Relaxed point defects in Cu5SiSbS7 (P1)

Each is one defect in a periodic cell, named by the atoms that it adds and removes. Nearby atoms may have rearranged, and its site needn't be the most stable one. Unless it was free, the lattice is the bulk crystal's, which may come from another functional.

S in place of one Cu atom (Cu19S29Sb4Si4, charge +1), loosely relaxed in r2SCAN:
56
Lattice="-3.2107 4.3612 -8.3693 -4.3232 -9.6602 0.0331 -5.3741 5.2725 8.3511" pbc="T T T"
S -5.191 -1.686 -6.662
S -3.087 3.043 -6.505
Sb -7.451 -2.348 -6.042
Sb -5.366 2.248 -6.015
Cu -4.295 -0.929 -4.704
Cu -6.421 -5.839 -4.579
S -7.608 -3.985 -3.968
S -5.27 0.915 -3.714
Cu -5.445 5.178 -3.564
Cu -7.533 0.421 -3.506
S -4.605 -2.768 -3.23
S -8.694 2.329 -2.966
S -6.463 7.153 -2.997
S -2.251 2.321 -2.892
Si -6.603 -2.998 -2.311
Si -4.247 2.005 -2.147
S -7.471 -1.132 -1.81
S -5.364 3.807 -1.791
S -3.915 -1.76 -1.495
Cu -9.667 -1.505 -1.269
Cu -5.364 -6.332 -1.24
Cu -7.541 3.335 -1.248
S -6.483 -4.371 -0.7
S -10.678 0.503 -0.694
S -8.494 5.393 -0.695
S -4.292 0.838 -0.416
Cu -6.405 0.021 -0.104
Cu -4.314 4.849 -0.08
S -3.514 -3.013 0.014
Cu -12.807 -0.021 0.008
S -7.644 1.871 0.432
S -5.394 -7.755 0.494
S -9.78 -2.934 0.458
Cu -5.501 -3.351 1.138
Cu -9.754 1.493 1.136
Cu -7.548 6.335 1.202
Cu -3.118 1.625 1.348
S -6.269 -1.298 1.763
S -4.139 3.594 1.836
Sb -8.54 -1.964 2.299
Sb -6.409 2.903 2.318
S -9.721 0.042 2.938
S -5.385 -4.665 2.996
S -3.242 0.03 2.97
S -7.556 4.93 3.01
Cu -7.468 -5.279 3.742
Cu -5.354 -0.487 3.684
S -8.611 -3.434 4.445
S -6.381 1.433 4.453
Cu -8.543 0.7 4.751
Cu -6.522 5.647 4.885
Si -7.475 -2.454 6.067
Si -5.239 2.477 6.085
S -8.549 -0.685 6.542
S -6.245 4.225 6.6
Cu -7.425 0.497 8.153

Cu in place of one S atom (Cu21S27Sb4Si4, charge +1), loosely relaxed in r2SCAN:
56
Lattice="-3.2107 4.3612 -8.3693 -4.3232 -9.6602 0.0331 -5.3741 5.2725 8.3511" pbc="T T T"
S -5.206 -1.743 -6.561
S -3.065 3.004 -6.576
Sb -7.516 -2.381 -6.01
Sb -5.342 2.442 -6.02
Cu -4.247 -0.983 -4.658
Cu -6.468 -5.821 -4.636
S -5.33 0.91 -3.884
S -7.527 -3.944 -3.847
Cu -7.517 0.303 -3.585
Cu -5.45 5.2 -3.451
S -8.732 2.298 -2.983
S -6.558 7.162 -2.958
S -4.402 -2.506 -2.919
S -2.268 2.325 -2.933
Si -6.37 -2.994 -2.26
Si -4.259 1.939 -2.263
S -7.486 -1.182 -1.829
Cu -7.531 3.613 -1.677
S -5.319 3.713 -1.713
Cu -5.428 -6.283 -1.268
Cu -9.708 -1.534 -1.256
Cu -3.269 -1.442 -1.264
Cu -8.405 0.879 -1.163
S -10.685 0.555 -0.69
S -8.563 5.37 -0.721
S -6.427 -4.312 -0.607
S -4.24 0.576 -0.615
Cu -6.2 -0.391 -0.198
Cu -8.609 -4.838 0.045
Cu -0.041 -0.014 -0.039
S -5.432 -7.742 0.445
S -9.78 -2.956 0.472
S -3.288 -2.911 0.457
Cu -5.421 -3.262 1.165
Cu -3.203 1.57 1.196
Cu -7.551 6.242 1.159
Cu -10.104 1.414 1.292
S -6.291 -1.259 1.845
S -4.237 3.479 1.882
Sb -6.579 2.764 2.087
Sb -8.599 -1.921 2.322
S -5.467 -4.705 2.97
S -9.733 0.109 3.043
S -3.218 0.15 2.996
S -7.523 4.844 2.983
Cu -5.288 -0.409 3.707
Cu -7.536 -5.303 3.767
S -6.422 1.466 4.379
S -8.635 -3.406 4.461
Cu -8.613 0.882 4.847
Cu -6.505 5.687 4.825
Si -5.359 2.442 6.04
Si -7.564 -2.353 6.06
S -8.579 -0.591 6.589
S -6.413 4.21 6.567
Cu -7.491 0.482 8.291

Cu in place of one S atom (Cu21S27Sb4Si4, charge -3), relaxed in r2SCAN:
56
Lattice="-3.2107 4.3612 -8.3693 -4.3232 -9.6602 0.0331 -5.3741 5.2725 8.3511" pbc="T T T"
S -4.776 -1.396 -6.71
S -3.34 2.926 -6.523
Sb -7.091 -2.505 -6.058
Sb -5.805 2.157 -6.143
Cu -2.835 1.336 -4.936
Cu -6.545 -5.721 -4.669
Cu -4.425 -0.945 -4.59
S -7.709 -3.978 -3.757
S -5.189 0.896 -3.67
Cu -7.48 0.353 -3.532
Cu -5.564 5.037 -3.487
S -4.551 -2.631 -3.061
S -6.549 7.079 -3.075
S -8.622 2.297 -2.907
S -2.222 2.331 -2.901
Si -6.532 -3.007 -2.263
Si -4.226 1.871 -2.089
S -7.461 -1.137 -1.755
S -5.308 3.641 -1.699
Cu -3.351 -1.343 -1.598
Cu -9.727 -1.405 -1.421
Cu -5.271 -6.318 -1.151
Cu -7.518 3.283 -1.145
S -8.574 5.351 -0.884
S -6.44 -4.386 -0.634
S -4.182 0.486 -0.5
S -10.634 0.559 -0.541
Cu -8.61 -4.84 0.027
Cu -6.376 -0.111 0.025
S -3.498 -2.854 0.069
S -9.791 -2.931 0.219
S -5.42 -7.803 0.552
S -7.388 1.888 0.65
Cu -7.622 6.664 0.729
Cu -5.42 -3.346 1.194
Cu -9.602 1.706 1.19
Cu -3.201 1.503 1.284
S -4.211 3.465 1.813
S -6.58 -1.48 1.852
Sb -8.959 -2.029 2.373
Sb -6.595 3.385 2.406
S -5.241 -4.839 2.94
S -9.874 0.217 2.905
S -3.381 0.008 2.98
Cu -7.326 -5.43 3.596
Cu -5.498 -0.594 3.655
S -6.47 1.461 4.229
S -8.375 -3.627 4.632
Cu -8.627 0.765 4.741
Cu -6.229 5.892 5.191
Si -5.351 2.37 5.88
Si -7.403 -2.506 6.131
S -8.498 -0.696 6.501
S -6.427 4.111 6.515
Cu -7.559 0.635 8.15
Cu -9.642 -4.429 8.275

Cu in place of one Si atom (Cu21S28Sb4Si3, charge -3), loosely relaxed in r2SCAN:
56
Lattice="-3.2107 4.3612 -8.3693 -4.3232 -9.6602 0.0331 -5.3741 5.2725 8.3511" pbc="T T T"
S -3.061 3.102 -6.603
S -5.187 -1.744 -6.513
Sb -5.343 2.364 -6.129
Sb -7.503 -2.423 -6.021
Cu -6.437 -5.74 -4.682
Cu -4.164 -0.935 -4.591
S -7.574 -3.873 -4.053
S -5.373 0.911 -3.869
Cu -5.405 5.193 -3.614
Cu -7.617 0.387 -3.46
S -4.329 -2.506 -3.007
S -8.787 2.291 -2.969
S -2.27 2.391 -2.978
S -6.576 7.091 -2.979
Cu -6.411 -2.937 -2.302
Si -4.252 1.963 -2.306
S -7.525 -1.053 -1.796
S -5.314 3.75 -1.839
Cu -3.269 -1.475 -1.357
Cu -9.676 -1.383 -1.35
Cu -7.558 3.41 -1.384
Cu -5.454 -6.309 -1.155
S -4.237 0.549 -0.707
S -6.437 -4.367 -0.599
S -8.543 5.332 -0.598
S -10.67 0.532 -0.529
Cu -6.462 0.067 -0.205
Cu -8.549 -4.794 -0.06
S -3.389 -2.954 0.325
S -9.779 -2.914 0.284
S -7.574 1.95 0.321
S -5.528 -7.839 0.48
Cu -7.504 6.398 1.122
Cu -5.47 -3.357 1.153
Cu -9.616 1.542 1.24
Cu -3.31 1.509 1.18
S -6.283 -1.246 1.657
S -4.196 3.536 1.733
Sb -8.532 -2.07 2.28
Sb -6.501 2.855 2.361
S -3.29 0.037 2.937
S -7.539 5.058 2.937
S -5.449 -4.726 3.012
S -9.677 0.056 2.974
Cu -5.378 -0.594 3.629
Cu -7.55 -5.366 3.7
S -8.622 -3.609 4.73
S -6.389 1.175 4.662
Cu -8.632 0.86 4.846
Cu -6.543 5.686 4.87
Si -5.346 2.31 6.111
Si -7.549 -2.504 6.162
S -8.621 -0.699 6.611
S -6.402 4.121 6.579
Cu -9.645 -4.363 8.268
Cu -7.532 0.441 8.301

Cu in place of one Si atom (Cu21S28Sb4Si3, charge -1, atomic moments summing to 1.6 μB), relaxed in r2SCAN:
56
Lattice="-3.2107 4.3612 -8.3693 -4.3232 -9.6602 0.0331 -5.3741 5.2725 8.3511" pbc="T T T"
S -3.061 3.053 -6.608
S -5.215 -1.755 -6.529
Sb -5.353 2.371 -6.104
Sb -7.507 -2.428 -6.004
Cu -6.452 -5.757 -4.684
Cu -4.194 -0.958 -4.595
S -7.577 -3.881 -4.053
S -5.378 0.905 -3.881
Cu -5.41 5.194 -3.607
Cu -7.614 0.392 -3.442
S -4.334 -2.507 -2.99
S -2.265 2.379 -2.974
S -6.556 7.114 -2.971
S -8.75 2.313 -2.946
Cu -6.416 -2.921 -2.296
Si -4.251 1.954 -2.299
S -7.528 -1.053 -1.77
S -5.319 3.743 -1.837
Cu -3.249 -1.495 -1.356
Cu -9.675 -1.4 -1.309
Cu -7.55 3.374 -1.312
Cu -5.453 -6.301 -1.163
S -4.248 0.531 -0.703
S -8.565 5.332 -0.661
S -6.423 -4.358 -0.598
S -10.705 0.535 -0.6
Cu -6.466 0.038 -0.16
Cu -8.534 -4.816 -0.071
S -9.775 -2.952 0.316
S -3.374 -2.942 0.352
S -7.593 1.907 0.388
S -5.507 -7.818 0.483
Cu -7.521 6.335 1.114
Cu -5.453 -3.392 1.164
Cu -9.679 1.524 1.206
Cu -3.299 1.485 1.171
S -6.299 -1.304 1.713
S -4.163 3.523 1.743
Sb -8.58 -1.998 2.294
Sb -6.456 2.888 2.344
S -3.298 0.04 2.945
S -5.433 -4.736 3.031
S -9.703 0.085 2.992
S -7.548 5.011 2.96
Cu -7.533 -5.382 3.707
Cu -5.384 -0.582 3.665
S -6.399 1.278 4.533
S -8.593 -3.526 4.582
Cu -6.495 5.698 4.846
Cu -8.62 0.874 4.852
Si -7.534 -2.459 6.125
Si -5.336 2.357 6.087
S -8.614 -0.668 6.589
S -6.395 4.159 6.559
Cu -9.659 -4.37 8.286
Cu -7.54 0.453 8.291

Cu in place of one Si atom (Cu21S28Sb4Si3, charge -4, atomic moments summing to 0.8 μB), relaxed in r2SCAN:
56
Lattice="-3.2107 4.3612 -8.3693 -4.3232 -9.6602 0.0331 -5.3741 5.2725 8.3511" pbc="T T T"
S -3.046 3.13 -6.687
S -5.174 -1.744 -6.496
Sb -5.309 2.311 -6.126
Sb -7.505 -2.412 -6.033
Cu -6.451 -5.761 -4.715
Cu -4.152 -0.933 -4.585
S -7.565 -3.874 -4.066
S -5.403 0.838 -3.757
Cu -5.397 5.183 -3.62
Cu -7.66 0.38 -3.427
S -4.318 -2.515 -3.013
S -8.786 2.306 -2.96
S -2.297 2.387 -2.985
S -6.579 7.087 -2.982
Cu -6.399 -2.932 -2.294
Si -4.276 1.93 -2.299
S -7.529 -1.069 -1.766
S -5.305 3.741 -1.839
Cu -3.271 -1.458 -1.365
Cu -7.545 3.431 -1.371
Cu -9.687 -1.368 -1.346
Cu -5.454 -6.299 -1.173
S -4.22 0.552 -0.666
S -6.439 -4.369 -0.604
S -8.537 5.349 -0.596
S -10.658 0.562 -0.534
Cu -6.457 0.072 -0.189
Cu -8.545 -4.793 -0.056
S -9.759 -2.907 0.274
S -3.389 -2.942 0.319
S -7.564 1.971 0.339
S -5.545 -7.839 0.449
Cu -7.48 6.421 1.106
Cu -5.476 -3.358 1.155
Cu -3.302 1.518 1.208
Cu -9.609 1.541 1.26
S -6.296 -1.257 1.659
S -4.222 3.536 1.73
Sb -8.527 -2.09 2.29
Sb -6.525 2.87 2.381
S -3.288 0.014 2.927
S -7.548 5.081 2.922
S -5.454 -4.715 3.031
S -9.664 0.033 2.978
Cu -5.378 -0.593 3.618
Cu -7.561 -5.369 3.692
S -8.619 -3.612 4.728
S -6.393 1.15 4.663
Cu -8.631 0.854 4.848
Cu -6.545 5.701 4.852
Si -7.556 -2.496 6.145
Si -5.356 2.299 6.088
S -6.408 4.118 6.549
S -8.612 -0.694 6.625
Cu -9.642 -4.322 8.204
Cu -7.521 0.444 8.326

Cu in place of one Sb atom (Cu21S28Sb3Si4, charge -2), loosely relaxed in r2SCAN:
56
Lattice="-3.2107 4.3612 -8.3693 -4.3232 -9.6602 0.0331 -5.3741 5.2725 8.3511" pbc="T T T"
S -3.086 3.072 -6.675
S -5.152 -1.723 -6.57
Sb -7.457 -2.422 -6.065
Sb -5.369 2.377 -6.066
Cu -6.487 -5.804 -4.682
Cu -4.175 -0.925 -4.691
S -7.559 -3.931 -3.844
S -5.334 0.818 -3.761
Cu -7.608 0.408 -3.502
Cu -5.47 5.147 -3.535
S -4.446 -2.552 -2.986
S -2.283 2.321 -2.966
S -6.562 7.12 -3.005
S -8.713 2.358 -2.946
Si -6.43 -2.911 -2.258
Si -4.274 1.893 -2.245
S -7.483 -1.113 -1.765
S -5.359 3.678 -1.778
Cu -3.276 -1.433 -1.361
Cu -5.404 -6.288 -1.271
Cu -9.729 -1.467 -1.34
Cu -7.553 3.228 -1.128
S -8.549 5.331 -0.751
S -6.45 -4.309 -0.642
S -10.673 0.544 -0.618
S -4.248 0.527 -0.597
Cu -6.436 0.045 -0.03
Cu -4.308 4.799 -0.033
S -9.814 -2.949 0.328
S -3.327 -2.916 0.343
S -5.515 -7.774 0.399
S -7.476 1.911 0.662
Cu -5.403 -3.303 1.19
Cu -9.611 1.529 1.205
Cu -3.278 1.636 1.187
Cu -7.558 6.289 1.17
S -6.351 -1.331 1.809
S -4.305 3.511 1.821
Sb -8.637 -2.047 2.316
Cu -6.412 2.939 2.36
S -3.285 0.127 2.923
S -7.491 4.852 2.898
S -5.405 -4.736 2.989
S -9.738 0.05 2.967
Cu -7.529 -5.37 3.641
Cu -5.388 -0.436 3.691
S -6.442 1.518 4.273
S -8.58 -3.516 4.584
Cu -8.589 0.815 4.78
Cu -6.573 5.68 4.772
Si -5.392 2.346 5.96
Si -7.489 -2.444 6.107
S -6.417 4.153 6.516
S -8.563 -0.648 6.553
Cu -9.672 -4.345 8.215
Cu -7.485 0.471 8.26

Si in place of one S atom (Cu20S27Sb4Si5, charge -2), relaxed in r2SCAN:
56
Lattice="-3.2107 4.3612 -8.3693 -4.3232 -9.6602 0.0331 -5.3741 5.2725 8.3511" pbc="T T T"
S -2.992 3.381 -6.808
Sb -7.248 -2.415 -6.087
Sb -5.032 2.194 -6.092
Cu -6.494 -5.805 -4.675
Cu -4.524 -0.917 -4.217
S -7.599 -3.921 -3.892
S -5.603 0.943 -3.602
Cu -5.463 5.148 -3.526
Cu -7.779 0.307 -3.417
S -2.376 2.293 -2.998
S -6.514 7.146 -3.012
S -4.507 -2.648 -2.856
S -8.676 2.356 -2.913
Si -6.53 -3.004 -2.227
Si -4.357 1.923 -2.176
S -7.54 -1.203 -1.698
S -5.329 3.749 -1.707
Cu -3.188 -1.417 -1.415
Cu -5.43 -6.364 -1.33
Cu -9.783 -1.516 -1.19
Cu -7.541 3.348 -1.185
S -8.551 5.428 -0.846
S -6.423 -4.38 -0.622
S -4.169 0.496 -0.59
S -10.647 0.602 -0.642
Cu -6.298 -0.166 -0.063
Cu -4.232 4.728 0.032
S -3.242 -2.872 0.396
S -5.492 -7.672 0.507
S -9.699 -3.027 0.486
S -7.365 1.789 0.478
Cu -7.57 6.669 0.809
Cu -5.312 -3.415 1.191
Cu -9.515 1.556 1.193
Cu -3.153 1.308 1.293
S -6.273 -1.443 1.808
S -4.105 3.323 1.829
S -9.814 3.846 1.828
Sb -6.47 3.18 2.266
Sb -8.577 -1.917 2.402
Si -8.495 5.398 2.571
S -5.375 -4.853 2.989
S -3.157 -0.138 3.002
S -9.743 0.147 3.002
Cu -5.276 -0.582 3.645
Cu -7.503 -5.334 3.691
S -6.381 1.387 4.24
S -8.526 -3.425 4.486
Cu -7.549 5.356 4.7
Cu -8.578 0.804 4.825
Si -5.333 2.412 5.871
Si -7.447 -2.408 6.08
S -6.378 4.241 6.305
S -8.555 -0.658 6.593
Cu -9.706 -4.165 8.036
Cu -7.515 0.482 8.261

Si in place of one Cu atom (Cu19S28Sb4Si5, charge +1), relaxed in r2SCAN:
56
Lattice="-3.2107 4.3612 -8.3693 -4.3232 -9.6602 0.0331 -5.3741 5.2725 8.3511" pbc="T T T"
S -5.233 -1.711 -6.637
S -3.077 3.11 -6.56
Sb -7.502 -2.397 -6.055
Sb -5.325 2.32 -5.985
Cu -4.27 -0.889 -4.769
Cu -6.44 -5.742 -4.624
S -7.51 -3.9 -3.814
S -5.36 0.842 -3.727
Cu -7.64 0.342 -3.513
Cu -5.397 5.212 -3.447
S -4.4 -2.424 -3.009
S -2.261 2.312 -2.966
S -8.71 2.289 -2.94
S -6.589 7.172 -2.932
Si -4.24 1.902 -2.306
Si -6.504 -2.894 -2.208
S -7.51 -1.099 -1.749
S -5.301 3.642 -1.73
Cu -5.401 -6.265 -1.351
Si -3.288 -1.539 -1.347
Cu -7.552 3.326 -1.289
Cu -9.745 -1.444 -1.246
S -6.437 -4.325 -0.659
S -10.776 0.533 -0.678
S -4.14 0.379 -0.628
S -8.528 5.359 -0.65
Cu -8.6 -4.826 -0.056
Cu -6.382 -0.057 -0.074
Cu -4.358 -9.594 -0.004
S -3.431 -2.961 0.128
S -5.477 -7.679 0.4
S -9.724 -2.927 0.448
S -7.554 1.845 0.411
Cu -9.699 1.549 1.109
Cu -5.513 -3.305 1.164
Cu -7.511 6.417 1.154
Cu -3.153 1.43 1.253
S -6.308 -1.31 1.839
S -4.148 3.447 1.75
Sb -6.428 2.901 2.293
Sb -8.614 -1.898 2.353
S -7.556 4.963 2.921
S -5.425 -4.711 2.962
S -9.745 0.165 2.963
S -3.207 0.065 3.058
Cu -7.519 -5.365 3.678
Cu -5.305 -0.546 3.707
S -6.414 1.349 4.438
S -8.608 -3.495 4.458
Cu -8.624 0.842 4.8
Cu -6.52 5.7 4.787
Si -7.508 -2.458 6.064
Si -5.344 2.303 6.061
S -8.572 -0.671 6.508
S -6.536 4.172 6.545
Cu -7.468 0.419 8.175

Si in place of one Sb atom (Cu20S28Sb3Si5, charge -1), relaxed in r2SCAN:
56
Lattice="-3.2107 4.3612 -8.3693 -4.3232 -9.6602 0.0331 -5.3741 5.2725 8.3511" pbc="T T T"
S -5.243 -1.729 -6.6
S -3.089 3.009 -6.623
Sb -7.511 -2.404 -6.044
Sb -5.36 2.411 -6.05
Cu -6.488 -5.823 -4.664
Cu -4.25 -1.021 -4.684
S -7.52 -3.906 -3.861
S -5.333 0.87 -3.895
Cu -7.596 0.388 -3.52
Cu -5.427 5.173 -3.539
S -2.262 2.29 -2.984
S -6.534 7.132 -2.974
S -4.428 -2.534 -2.945
S -8.682 2.354 -2.914
Si -4.253 1.914 -2.289
Si -6.426 -2.89 -2.237
S -5.329 3.683 -1.803
S -7.463 -1.081 -1.742
Cu -5.418 -6.297 -1.307
Cu -9.704 -1.474 -1.287
Cu -3.25 -1.471 -1.326
Cu -7.512 3.287 -1.155
S -8.576 5.345 -0.799
S -4.234 0.525 -0.671
S -6.465 -4.315 -0.649
S -10.676 0.559 -0.65
Cu -4.354 4.788 -0.051
Cu -6.381 0.043 -0.024
S -5.506 -7.748 0.43
S -9.776 -2.95 0.421
S -3.318 -2.92 0.411
S -7.434 1.981 0.765
Cu -7.557 6.244 1.093
Cu -5.423 -3.343 1.174
Cu -3.287 1.524 1.171
Cu -9.667 1.56 1.189
S -6.337 -1.352 1.798
S -4.397 3.422 1.866
Sb -8.623 -1.96 2.328
Si -6.419 2.955 2.378
S -9.781 0.082 2.949
S -7.479 4.739 2.915
S -5.471 -4.748 3
S -3.283 0.099 2.974
Cu -7.576 -5.366 3.706
Cu -5.391 -0.505 3.681
S -6.441 1.553 4.201
S -8.58 -3.457 4.494
Cu -8.655 0.835 4.747
Cu -6.489 5.646 4.78
Si -5.348 2.42 5.985
Si -7.469 -2.417 6.092
S -8.563 -0.632 6.511
S -6.397 4.185 6.541
Cu -7.517 0.473 8.218
Cu -9.65 -4.348 8.277

Sb in place of one Cu atom (Cu19S28Sb5Si4, charge +2), loosely relaxed in r2SCAN:
56
Lattice="-3.2107 4.3612 -8.3693 -4.3232 -9.6602 0.0331 -5.3741 5.2725 8.3511" pbc="T T T"
S -3.135 3.035 -6.587
S -5.201 -1.789 -6.514
Sb -7.518 -2.341 -6.023
Sb -5.384 2.439 -6.028
Cu -4.257 -0.894 -4.672
Cu -6.515 -5.829 -4.63
S -7.517 -3.883 -3.937
S -5.366 0.944 -3.92
Cu -7.589 0.38 -3.558
Cu -5.424 5.209 -3.567
S -8.739 2.288 -2.968
S -2.244 2.339 -2.956
S -4.486 -2.337 -2.876
S -6.477 7.159 -2.94
Si -4.244 1.957 -2.296
Si -6.506 -2.872 -2.249
S -7.504 -1.069 -1.793
S -5.315 3.73 -1.841
Cu -7.546 3.395 -1.394
Cu -5.466 -6.353 -1.188
Cu -9.671 -1.519 -1.241
Cu -3.223 -1.464 -1.193
S -6.407 -4.298 -0.675
S -4.225 0.558 -0.689
S -10.716 0.44 -0.646
S -8.518 5.36 -0.645
Cu -6.397 0.065 -0.159
Cu -8.561 -4.88 -0.112
Cu -10.66 4.858 -0.01
S -7.586 1.934 0.306
S -9.775 -3.041 0.384
S -5.495 -7.807 0.54
S -3.334 -2.956 0.49
Cu -9.67 1.572 1.046
Cu -5.485 -3.291 1.188
Cu -3.298 1.523 1.183
Cu -7.54 6.344 1.174
S -6.326 -1.228 1.726
S -4.185 3.523 1.765
Sb -8.533 -2.1 2.226
Sb -6.476 2.937 2.229
S -9.954 -0.1 2.588
S -5.491 -4.703 2.995
S -3.309 0.102 2.982
S -7.562 4.973 2.987
Cu -7.565 -5.362 3.719
Cu -5.393 -0.581 3.671
S -8.63 -3.48 4.52
S -6.142 1.441 4.479
Sb -8.7 0.72 4.8
Cu -6.522 5.661 4.85
Si -7.476 -2.563 6.109
Si -5.239 2.452 6.177
S -6.404 4.187 6.582
S -8.557 -0.828 6.845
Cu -9.684 -4.379 8.308

Sb in place of one Si atom (Cu20S28Sb5Si3, charge +1), relaxed in r2SCAN:
56
Lattice="-3.2107 4.3612 -8.3693 -4.3232 -9.6602 0.0331 -5.3741 5.2725 8.3511" pbc="T T T"
S -3.095 3.015 -6.652
S -5.214 -1.765 -6.577
Sb -7.52 -2.349 -6.119
Sb -5.346 2.396 -6.058
Cu -6.479 -5.855 -4.723
Cu -4.219 -0.938 -4.709
S -7.667 -4.002 -4.169
S -5.36 0.9 -3.884
Cu -5.485 5.134 -3.591
Cu -7.605 0.418 -3.491
S -4.162 -2.455 -3.003
S -2.265 2.346 -2.981
S -6.536 7.11 -2.966
S -8.724 2.331 -2.945
Sb -6.416 -2.89 -2.265
Si -4.251 1.943 -2.297
S -5.315 3.729 -1.803
S -7.609 -0.904 -1.669
Cu -9.78 -1.463 -1.263
Cu -3.167 -1.45 -1.275
Cu -7.545 3.364 -1.31
Cu -5.412 -6.397 -1.225
S -10.725 0.542 -0.658
S -4.246 0.531 -0.691
S -8.564 5.352 -0.703
S -6.385 -4.47 -0.463
Cu -4.257 4.775 -0.071
Cu -6.406 0.085 -0.045
S -9.73 -2.968 0.438
S -3.32 -2.927 0.428
S -7.598 1.943 0.44
S -5.509 -7.84 0.49
Cu -7.534 6.325 1.094
Cu -9.703 1.499 1.163
Cu -3.305 1.478 1.166
Cu -5.396 -3.363 1.261
S -6.333 -1.327 1.783
S -4.177 3.47 1.806
Sb -8.596 -1.944 2.324
Sb -6.454 2.908 2.344
S -3.333 0.041 2.939
S -7.536 4.983 2.95
S -9.743 0.082 2.972
S -5.46 -4.744 3.07
Cu -7.554 -5.372 3.733
Cu -5.393 -0.543 3.694
S -6.406 1.37 4.443
S -8.588 -3.443 4.454
Cu -8.628 0.809 4.802
Cu -6.484 5.694 4.815
Si -7.508 -2.422 6.096
Si -5.324 2.39 6.067
S -6.366 4.195 6.528
S -8.589 -0.658 6.564
Cu -9.659 -4.379 8.262
Cu -7.526 0.461 8.262

Sb in place of one Si atom (Cu20S28Sb5Si3, charge -1), loosely relaxed in r2SCAN:
56
Lattice="-3.2107 4.3612 -8.3693 -4.3232 -9.6602 0.0331 -5.3741 5.2725 8.3511" pbc="T T T"
S -3.088 3.097 -6.737
S -5.16 -1.728 -6.552
Sb -7.497 -2.335 -6.134
Sb -5.316 2.33 -6.092
Cu -6.512 -5.83 -4.749
Cu -4.199 -0.898 -4.661
S -7.725 -3.986 -4.2
S -5.368 0.839 -3.746
Cu -5.52 5.09 -3.585
Cu -7.627 0.464 -3.487
S -4.101 -2.489 -3.043
S -2.284 2.371 -2.999
S -6.544 7.086 -2.969
S -8.739 2.356 -2.926
Sb -6.391 -2.897 -2.284
Si -4.253 1.922 -2.268
S -5.3 3.718 -1.789
S -7.625 -0.892 -1.694
Cu -9.779 -1.417 -1.297
Cu -3.192 -1.433 -1.293
Cu -7.528 3.378 -1.296
Cu -5.417 -6.408 -1.225
S -8.577 5.343 -0.707
S -4.206 0.53 -0.646
S -10.672 0.563 -0.569
S -6.418 -4.509 -0.464
Cu -6.399 0.084 -0.086
Cu -8.596 -4.847 0.001
S -9.783 -2.96 0.333
S -3.357 -2.941 0.358
S -7.563 1.94 0.432
S -5.54 -7.841 0.481
Cu -7.549 6.366 1.054
Cu -5.412 -3.365 1.224
Cu -9.634 1.541 1.222
Cu -3.289 1.464 1.21
S -6.344 -1.317 1.725
S -4.172 3.478 1.799
Sb -8.636 -2.019 2.314
Sb -6.48 2.959 2.379
S -3.338 0.008 2.93
S -7.565 5.095 2.93
S -9.752 0.093 2.969
S -5.451 -4.72 3.067
Cu -7.522 -5.387 3.723
Cu -5.411 -0.58 3.657
S -6.393 1.306 4.475
S -8.547 -3.548 4.629
Cu -8.603 0.75 4.815
Cu -6.486 5.732 4.812
Si -7.507 -2.466 6.141
Si -5.334 2.369 6.057
S -6.372 4.178 6.513
S -8.592 -0.696 6.594
Cu -9.641 -4.307 8.193
Cu -7.528 0.456 8.278
